Relaxed structures: GaSb/InP on InAs0.03P0.97(110)

Each layer is strained to the substrate's lattice, and an alloy is one quasirandom cell.

Bulk InP, strained in its (110) plane (InP), relaxed in r2SCAN+rVV10:
{"group": "Imm2", "cell": {"a": 4.159, "b": 4.166, "c": 5.891}, "sites": [["In", "2a", 0, 0, 0.25], ["P", "2b", 0, 0.5, 0.5]]}

A superlattice of the two layers (8 Ga, 8 In, 8 P and 8 Sb atoms), relaxed in r2SCAN:
32
Lattice="4.1656 0 0 0 5.891 0 0 0 34.3196" pbc="T T T"
Ga 0 0.163 1.023
Sb 2.083 4.514 1.147
Sb 0 1.573 3.266
Ga 2.083 3.111 3.354
Ga 0 0.168 5.49
Sb 2.083 4.526 5.554
Sb 0 1.579 7.713
Ga 2.083 3.111 7.763
Ga 0 0.166 9.925
Sb 2.083 4.525 9.973
Sb 0 1.581 12.133
Ga 2.083 3.113 12.194
Ga 0 0.165 14.333
Sb 2.083 4.519 14.418
Sb 0 1.569 16.538
Ga 2.083 3.109 16.66
P 2.083 4.301 18.691
In 0 5.762 18.756
P 0 1.34 20.828
In 2.083 2.803 20.768
P 2.083 4.28 22.857
In 0 5.751 22.902
In 2.083 2.809 24.943
P 0 1.336 24.978
P 2.083 4.282 27.026
In 0 5.754 27.061
P 0 1.334 29.146
In 2.083 2.806 29.101
P 2.083 4.285 31.175
In 0 5.748 31.235
In 2.083 2.817 33.248
P 0 1.355 33.312
